Relaxed point defects in LiCuInGaTe4 (I-4)

Each is one defect in a periodic cell, named by the atoms that it adds and removes. Nearby atoms may have rearranged, and its site needn't be the most stable one. Unless it was free, the lattice is the bulk crystal's, which may come from another functional.

One Te vacancy (Cu8Ga8In8Li8Te31), relaxed in r2SCAN+rVV10:
63
Lattice="-12.49 0 0 0 -12.49 0 18.735 18.735 12.1247" pbc="T T T"
Li -6.244 -6.262 -0.001
Ga -3.136 -3.149 0.008
Ga -9.36 -3.046 0.027
Ga -9.356 -9.426 0.067
Li -6.368 0.079 0.196
Te -4.804 -8.023 1.497
Te 1.534 -7.846 1.459
Te -1.527 -4.619 1.478
Te -7.727 -4.521 1.479
Te -4.729 -1.682 1.514
Te -1.476 1.684 1.48
Te 1.478 -1.678 1.567
Te -8.071 1.581 1.81
Cu -0.332 3.561 2.702
In -3.202 -6.274 3.019
Cu -0.056 -3.165 2.984
Cu -6.273 -3.084 3.027
Cu -6.319 3.021 3.01
In 3.154 -6.19 3.052
In -3.097 -0.003 3.067
In 2.557 0.083 3.617
Te 4.76 -1.574 4.534
Te -4.84 -4.584 4.567
Te 1.413 -4.594 4.556
Te -1.347 -1.607 4.559
Te -4.823 1.619 4.578
Te -1.492 4.63 4.63
Te 4.85 4.638 4.552
Ga 0.462 -0.012 5.718
Ga 6.225 -0.03 6.045
Li 3.113 3.121 5.98
Li -3.087 -3.093 6.058
Li 9.405 3.001 6.148
Ga 0.017 6.263 6.059
Ga 6.269 6.251 6.086
Li 3.221 9.296 6.059
Te 11.155 1.302 7.366
Te 4.597 1.428 7.528
Te 1.639 4.794 7.526
Te 1.737 10.994 7.541
Te 7.909 4.813 7.555
Te 4.644 7.633 7.617
Te 10.875 7.674 7.559
Te 7.891 11.095 7.56
Cu 9.531 12.501 8.996
In 6.248 3.128 9.069
In 12.484 3.096 9.065
Cu 3.097 6.212 9.121
Cu 9.391 6.243 9.104
In 6.277 9.377 9.099
In 12.518 9.375 9.075
Cu 3.138 12.48 9.09
Te 8.068 14.034 10.528
Te 4.544 4.719 10.637
Te 10.845 4.775 10.631
Te 7.954 7.732 10.634
Te 10.803 10.947 10.649
Te 4.557 10.987 10.635
Te 14.184 13.969 10.619
Te 14.141 7.695 10.663
Li 6.304 12.558 12.022
Ga 15.599 9.348 12.103
Li 6.271 18.695 12.119
